Relaxed crystal structures

GeSi2O2 (P2221), no spin, relaxed in r2SCAN:
{"group": "P222_1", "cell": {"a": 44.667, "b": 5.613, "c": 5.292}, "sites": [["Si", "2c", 0, 0.3452, 0.25], ["O", "2b", 0.009, 0.5, 0], ["O", "4e", 0.0279, 0.1813, 0.334], ["Si", "2a", 0.9521, 0, 0], ["O", "4e", 0.0683, 0.1396, 0.7036], ["Si", "4e", 0.0923, 0.3474, 0.7571], ["O", "2b", 0.9048, 0.5, 0], ["O", "2b", 0.0814, 0.5, 0], ["O", "4e", 0.1247, 0.2396, 0.825], ["Si", "4e", 0.1581, 0.1511, 0.7589], ["O", "2a", 0.8426, 0, 0], ["O", "2a", 0.1696, 0, 0], ["O", "4e", 0.1802, 0.3746, 0.7138], ["Si", "2b", 0.7993, 0.5, 0], ["O", "4e", 0.2208, 0.699, 0.6407], ["Si", "4e", 0.2501, 0.8023, 0.7899], ["O", "2a", 0.2388, 0, 0], ["Ge", "2b", 0.2784, 0.5, 0], ["Ge", "2a", 0.7184, 0, 0], ["Si", "4e", 0.3114, 0.2599, 0.7477], ["Ge", "2a", 0.3419, 0, 0], ["Ge", "2b", 0.6562, 0.5, 0], ["Si", "4e", 0.3742, 0.2459, 0.2489], ["Ge", "2b", 0.4054, 0.5, 0], ["Ge", "2a", 0.5941, 0, 0], ["Si", "4e", 0.4371, 0.2516, 0.7498], ["Ge", "2a", 0.4684, 0, 0], ["Ge", "2b", 0.5313, 0.5, 0], ["Si", "2d", 0.5, 0.2489, 0.25]]}
